Cubic FrAsN2 from first principles

This crystal was modelled from FrVN2 (Fd-3m; itself a constructed crystal) by replacing V by Nb, then replacing Nb by As.

The geometry is from r2SCAN (our DFT code, 500 eV cutoff) under symmetry constraints. Values from the hybrid HSE06 (our DFT code) and PBEsol (VASP) follow a separate relaxation.

Computing times, on virtual CPUs of a shared AMD EPYC server
Method | k-points | One run
r2SCAN (our DFT code) | 5×5×5 | 19 s on 1 CPU
r2SCAN (VASP) | 5×5×5 | not given
PBEsol (VASP) | 5×5×5 | not given
r2SCAN+SOC (VASP) | 5×5×5 | not given
rMS-RPBEl (VASP) | 5×5×5 | not given
M08-SO (VASP) | 3×3×3 | not given
HSE06 (our DFT code) | 3×3×3 | 40 s on 1 CPU
One run is the wall time to compute the 8-atom cell from scratch, at fixed geometry with those k-points, plus any analysis of its bands, orbitals and charges, which differs between methods. Semilocal runs correct the energies, forces and stresses of HSE06 (our DFT code) for a coarse k-mesh, and a single run's time leaves them out.

The HSE06 k-mesh is coarse, which can put its gap about 0.1 eV off.

The crystal is cubic (Fd-3m). Its primitive cell in POSCAR format:
FrAsN2
1.0
0 4.0988 4.0988
4.0988 0 4.0988
4.0988 4.0988 0
N As Fr
4 2 2
Direct
0.125 0.125 0.125
0.625 0.125 0.125
0.125 0.125 0.625
0.125 0.625 0.125
0 0 0
0.25 0.25 0.25
0.75 0.75 0.75
0.5 0.5 0.5

Property | Method and value
Band gap (eV) | r2SCAN gives 0.00, HSE06 gives 1.15, PBEsol gives 0.00
Formation energy (eV/atom) | r2SCAN gives 0.291, HSE06 gives 0.421, PBEsol gives 0.278
Volume per atom (Å³) | r2SCAN gives 17.21, HSE06 gives 16.95, PBEsol gives 17.29
Bulk modulus (GPa) | PBEsol gives 106
Harmonic-mean electron mass (m_e) | HSE06 gives 0.200
Shear modulus (GPa) | PBEsol gives 72

It has no band gap in r2SCAN. M08-SO typically makes a semiconductor's gap 1.7 eV too wide. The hybrid M08-SO in the program VASP disagrees on the band gap, giving 3.98 eV. LDA+SOC in our DFT code disagrees on the formation energy, giving 0.104 eV/atom.

At 0 K, r2SCAN finds it unstable, with imaginary vibration at the zone centre (down to 185i cm⁻¹). In r2SCAN it is unstable against its elements.